Relaxed surfaces of CaO3 (P-421m)

Miller indices refer to the conventional cell with roughly a = 5.1 Å, c = 3.2 Å. A slab's termination, or an adsorbate's site, needn't be the most stable one. Unless it was free, the lattice is the bulk crystal's, which may come from another functional.

A (110) slab (6 Ca and 18 O atoms), relaxed in r2SCAN+rVV10 with the first 12 atoms held:
24
Lattice="3.2079 0 0 0 7.2646 0 0 0 25.9169" pbc="T T F"
O 0.689 1.816 11.142
O 1.747 4.219 11.142
O 2.519 5.448 11.142
O 1.747 6.678 11.142
O 1.46 1.816 12.372
Ca 0 0 12.958
Ca 0 3.632 12.958
O 1.46 5.448 13.545
O 1.747 0.586 14.775
O 2.519 1.816 14.775
O 1.747 3.046 14.775
O 0.689 5.448 14.775
O 1.762 1.17 7.793
O 1.761 2.458 7.791
O 1.601 5.447 8.621
Ca 0.037 3.92 9.109
Ca 0.037 6.974 9.11
O 1.369 1.816 9.971
Ca 0.233 3.614 16.488
Ca 0.037 0.015 16.622
O 1.936 5.24 16.893
O 1.668 1.873 17.169
O 1.629 6.211 17.842
O 0.657 1.898 18.073

A (310) slab (28 Ca and 84 O atoms), relaxed in r2SCAN+rVV10 with the first 44 atoms held:
112
Lattice="6.4158 0 0 0 16.2441 0 0 0 26.3909" pbc="T T F"
O 1.747 13.283 11.309
O 4.955 13.283 11.309
O 1.46 15.982 11.283
O 4.668 15.982 11.283
Ca 0 1.624 11.571
Ca 3.208 1.624 11.571
Ca 0 9.746 11.571
Ca 3.208 9.746 11.571
O 1.747 6.21 11.833
O 4.955 6.21 11.833
O 1.46 3.511 11.859
O 4.668 3.511 11.859
O 2.519 7.31 12.383
O 5.726 7.31 12.383
O 0.689 15.432 12.383
O 3.897 15.432 12.383
O 1.747 8.41 12.933
O 4.955 8.41 12.933
O 1.46 11.109 12.908
O 4.668 11.109 12.908
Ca 0 4.873 13.195
Ca 3.208 4.873 13.195
Ca 0 12.995 13.195
Ca 3.208 12.995 13.195
O 1.747 1.337 13.458
O 4.955 1.337 13.458
O 1.46 14.882 13.483
O 4.668 14.882 13.483
O 2.519 2.437 14.008
O 5.726 2.437 14.008
O 0.689 10.559 14.008
O 3.897 10.559 14.008
O 1.46 6.235 14.532
O 4.668 6.235 14.532
O 1.747 3.537 14.558
O 4.955 3.537 14.558
Ca 0 0 14.82
Ca 3.208 0 14.82
Ca 0 8.122 14.82
Ca 3.208 8.122 14.82
O 1.46 10.009 15.108
O 4.668 10.009 15.108
O 1.747 12.707 15.082
O 4.955 12.707 15.082
O 2.243 2.973 6.827
O 2.008 4.291 6.98
O 1.613 12.612 7.337
O 1.44 9.639 8.092
O 4.833 9.686 8.092
Ca 0.444 3.087 8.315
O 5.509 4.812 8.28
O 2.09 0.96 8.402
O 1.449 8.394 8.513
Ca 3.254 11.509 8.479
Ca 6.364 11.55 8.482
O 4.479 5.746 8.584
O 1.583 13.241 8.605
O 4.784 13.171 8.593
O 4.949 16.098 8.599
Ca 3.572 3.581 8.664
O 1.831 15.948 8.68
O 5.787 0.85 8.965
O 4.013 9.034 8.965
O 1.958 1.89 9.584
O 5.111 2.018 9.617
O 1.632 4.709 9.648
Ca 6.413 14.578 9.73
Ca 6.308 6.42 9.834
Ca 3.355 14.48 9.783
O 1.45 8.259 10.006
O 4.722 8.428 10.125
Ca 3.192 6.581 10.154
O 1.733 11.045 10.263
O 4.958 11.062 10.333
O 0.786 4.118 10.7
O 3.885 4.159 10.87
O 2.505 12.149 10.855
O 5.725 12.162 10.876
O 0.677 5.587 15.52
O 2.517 13.829 15.515
O 5.713 13.841 15.536
O 3.994 5.628 15.69
O 1.75 14.929 16.058
O 4.941 14.946 16.128
Ca 6.4 3.165 16.237
O 1.514 1.318 16.266
O 4.658 1.488 16.385
Ca 3.1 3.326 16.556
Ca 0.147 11.511 16.608
O 4.84 5.038 16.743
Ca 3.205 11.413 16.661
O 1.903 7.729 16.774
O 5.166 7.857 16.807
O 0.805 0.713 17.426
O 2.579 8.896 17.426
Ca 0.364 6.165 17.727
O 5.039 10.043 17.711
O 1.271 4.001 17.807
O 1.741 9.893 17.792
O 1.576 12.819 17.798
O 4.791 12.75 17.786
O 4.657 1.353 17.878
Ca 3.156 14.44 17.909
Ca 0.047 14.482 17.912
O 5.298 8.786 17.989
O 2.301 4.934 18.111
Ca 3.652 6.659 18.076
O 1.625 0.061 18.299
O 4.648 0.107 18.299
O 4.821 13.378 19.053
O 5.216 5.455 19.411
O 5.451 6.773 19.564

A (110) slab (6 Ca and 18 O atoms), relaxed in r2SCAN+rVV10 with the first 8 atoms held:
24
Lattice="3.2079 0 0 0 7.2646 0 0 0 24.687" pbc="T T F"
O 1.46 1.816 11.142
Ca 0 0 11.729
Ca 0 3.632 11.729
O 1.46 5.448 12.315
O 1.747 0.586 13.545
O 2.519 1.816 13.545
O 1.747 3.046 13.545
O 0.689 5.448 13.545
O 1.624 5.448 7.525
Ca 0.068 3.946 8.194
Ca 0.068 6.951 8.194
O 1.488 1.816 8.553
O 0.726 1.816 9.82
O 1.735 4.225 9.993
O 1.735 6.672 9.993
O 2.501 5.448 10.053
O 1.438 5.448 14.807
Ca 3.202 0.016 15.386
Ca 3.202 3.616 15.386
O 1.494 1.816 15.913
O 0.473 1.816 16.811
O 1.739 4.329 17.212
O 1.739 6.568 17.212
O 1.734 5.448 17.919

A (001) slab (8 Ca and 24 O atoms), relaxed in r2SCAN+rVV10:
32
Lattice="5.1368 0 0 0 5.1368 0 0 0 27.5646" pbc="T T F"
O 1.709 0.86 7.626
O 3.428 4.277 7.626
O 2.568 0 8.433
Ca 0 0 8.904
Ca 2.568 2.568 8.904
O 0 2.568 9.513
O 4.271 1.703 10.292
O 0.866 3.434 10.292
O 1.694 0.874 10.769
O 3.443 4.263 10.769
O 2.568 0 11.538
Ca 0 0 12.168
Ca 2.568 2.568 12.168
O 0 2.568 12.824
O 4.267 1.698 13.597
O 0.87 3.438 13.597
O 1.698 0.87 13.968
O 3.438 4.267 13.968
O 2.568 0 14.74
Ca 0 0 15.397
Ca 2.568 2.568 15.397
O 0 2.568 16.026
O 4.263 1.694 16.795
O 0.874 3.443 16.795
O 1.703 0.866 17.272
O 3.434 4.271 17.272
O 2.568 0 18.052
Ca 0 0 18.661
Ca 2.568 2.568 18.661
O 0 2.568 19.131
O 4.277 1.709 19.938
O 0.86 3.428 19.938

A (101) slab (8 Ca and 24 O atoms), relaxed in r2SCAN+rVV10 with the first 14 atoms held:
32
Lattice="5.1368 0 0 0 6.0562 0 0 0 25.2211" pbc="T T F"
Ca 0 3.398 10.57
O 2.568 3.763 11.155
O 4.267 5.765 11.152
O 0 0.855 11.346
O 1.699 4.91 11.348
Ca 2.568 1.22 11.93
O 3.438 3.434 12.269
O 0.87 2.883 12.952
Ca 0 5.097 13.291
O 4.267 1.408 13.873
O 2.568 5.463 13.875
O 1.699 0.552 14.069
O 0 2.554 14.066
Ca 2.568 2.919 14.651
O 0.841 5.746 7.476
Ca 0.068 1.792 8.004
O 2.627 2.084 8.283
O 4.386 4.139 8.395
O 1.757 3.177 8.59
O 0.097 5.303 8.641
Ca 2.535 5.391 9.111
O 3.416 1.622 9.432
O 0.873 1.217 10.24
O 3.441 5.1 14.982
O 0.847 4.695 15.789
Ca 5.104 0.926 16.11
O 2.666 1.014 16.581
O 4.326 3.14 16.631
O 1.817 2.178 16.826
O 0.058 4.233 16.938
Ca 2.636 4.526 17.217
O 3.409 0.571 17.745
